Relaxed structures: Pm-3m LaZn(111) on Pnma GeSe(100)

3 cells of LaZn(111) on 4 of GeSe(100), with [2-1-1] along [021]; the film is strained by −0.1% and −4.5% in the plane and +2.2% along its normal. The learned potential PET-MAD placed the film on the substrate, for up to three pairs of terminations. DFT then relaxed up to 6 Å on each side of the interface, with the rest of the substrate held and the rest of the film rigid, and the same atoms of each slab alone.

The interface (40 Ge, 18 La, 40 Se and 18 Zn atoms), relaxed in r2SCAN+rVV10:
116
Lattice="7.5709 4.5711 0 -7.5709 4.5711 0 0 0 51.2" pbc="T T F"
Ge -0.952 2.819 6.581
Ge 2.833 2.819 6.581
Ge -0.952 7.391 6.581
Ge 2.833 7.391 6.581
Se -6.628 4.536 6.793
Se -2.842 4.536 6.793
Se 0.943 4.536 6.793
Se 4.729 4.536 6.793
Se -0.948 2.262 9.054
Se 2.837 2.262 9.054
Se -0.948 6.833 9.054
Se 2.837 6.833 9.054
Ge -6.627 5.123 9.27
Ge -2.841 5.123 9.27
Ge 0.944 5.123 9.27
Ge 4.729 5.123 9.27
Ge -4.732 4.04 12.097
Ge -0.946 4.04 12.097
Ge 2.839 4.04 12.097
Ge 6.625 4.04 12.097
Se -2.839 2.337 12.365
Se 0.946 2.337 12.365
Se -2.839 6.908 12.365
Se 0.946 6.908 12.365
Se -4.732 4.623 14.594
Se -0.946 4.623 14.594
Se 2.839 4.623 14.594
Se 6.625 4.623 14.594
Ge -2.839 1.754 14.862
Ge 0.946 1.754 14.862
Ge -2.839 6.325 14.862
Ge 0.946 6.325 14.862
Ge -0.946 2.817 17.549
Ge 2.839 2.817 17.549
Ge -0.946 7.388 17.549
Ge 2.839 7.388 17.549
Se -6.625 4.519 17.817
Se -2.839 4.519 17.817
Se 0.946 4.519 17.817
Se 4.732 4.519 17.817
Se -0.946 2.234 20.046
Se 2.839 2.234 20.046
Se -0.946 6.805 20.046
Se 2.839 6.805 20.046
Ge -6.625 5.103 20.314
Ge -2.839 5.103 20.314
Ge 0.946 5.103 20.314
Ge 4.732 5.103 20.314
Ge -4.732 4.04 23.002
Ge -0.946 4.04 23.002
Ge 2.839 4.04 23.002
Ge 6.625 4.04 23.002
Se -2.839 2.337 23.27
Se 0.946 2.337 23.27
Se -2.839 6.908 23.27
Se 0.946 6.908 23.27
Se -4.732 4.623 25.498
Se -0.946 4.623 25.498
Se 2.839 4.623 25.498
Se 6.625 4.623 25.498
Ge -2.839 1.754 25.766
Ge 0.946 1.754 25.766
Ge -2.839 6.325 25.766
Ge 0.946 6.325 25.766
Ge -0.944 3.173 27.876
Ge -4.605 2.884 28.437
Ge 2.72 2.889 28.435
Ge -0.941 7.4 28.552
Se -6.555 4.506 28.709
Se 4.673 4.508 28.71
Se -2.781 4.668 28.74
Se 0.892 4.671 28.736
Se 2.763 2.294 30.941
Se 2.921 6.859 30.945
Se -0.938 1.877 30.968
Ge -6.413 5.017 31.168
Ge 4.533 5.019 31.168
Se -0.94 7.157 31.152
Ge -2.192 4.624 31.29
Ge 0.301 4.633 31.287
Zn -2.769 6.651 32.955
Zn 0.88 6.653 32.966
Zn -0.944 3.156 33.215
La -4.111 3.917 33.437
La 2.224 3.918 33.435
La 6.627 4.603 33.511
Zn -0.944 5.534 34.518
Zn 1.506 1.245 35.101
Zn 4.179 5.813 35.102
La -3.266 7.113 35.982
La 1.379 7.115 35.985
La -0.944 2.892 36.148
Zn 6.626 4.422 36.91
Zn -3.642 4.111 36.954
Zn 1.757 4.11 36.951
La 1.58 1.176 38.203
La -0.944 5.747 38.203
La 4.104 5.747 38.203
Zn -0.944 2.7 39.306
Zn 4.104 2.7 39.306
Zn 1.58 7.271 39.306
La -3.46 4.253 40.332
La 1.587 4.253 40.332
La 6.634 4.253 40.332
Zn 1.588 1.216 41.516
Zn -0.935 5.787 41.516
Zn 4.112 5.787 41.516
La -0.934 2.773 42.535
La 4.114 2.773 42.535
La 1.59 7.344 42.535
Zn -3.458 4.349 43.632
Zn 1.59 4.349 43.632
Zn 6.637 4.349 43.632
La 1.594 1.328 44.62
La -0.929 5.899 44.62
La 4.118 5.899 44.62

The strained slab of Pm-3m LaZn(111) alone (18 La and 18 Zn atoms), relaxed in r2SCAN+rVV10:
36
Lattice="7.5709 4.5711 0 -7.5709 4.5711 0 0 0 25.6" pbc="T T F"
Zn -1.452 2.233 7.048
Zn 4.102 3.055 7.004
Zn 2.09 6.808 7.05
La 1.198 3.9 7.58
La -3.466 4.568 7.584
La -0.563 8.469 7.582
Zn 4.103 5.559 8.191
Zn 1.565 1.13 8.989
Zn -0.928 5.701 8.991
La -1.147 2.548 9.962
La 4.103 2.819 9.956
La 1.782 7.119 9.964
Zn 1.423 4.113 10.825
Zn 6.783 4.113 10.826
Zn -3.467 4.393 10.849
La 1.58 1.165 12.097
La -0.944 5.736 12.097
La 4.103 5.736 12.097
Zn -0.944 2.689 13.2
Zn 4.103 2.689 13.2
Zn 1.58 7.26 13.2
La -3.461 4.242 14.226
La 1.586 4.242 14.226
La 6.634 4.242 14.226
Zn 1.588 1.205 15.41
Zn -0.936 5.776 15.41
Zn 4.112 5.776 15.41
La -0.934 2.762 16.429
La 4.113 2.762 16.429
La 1.589 7.333 16.429
Zn -3.458 4.338 17.526
Zn 1.589 4.338 17.526
Zn 6.637 4.338 17.526
La 1.594 1.317 18.514
La -0.93 5.888 18.514
La 4.117 5.888 18.514
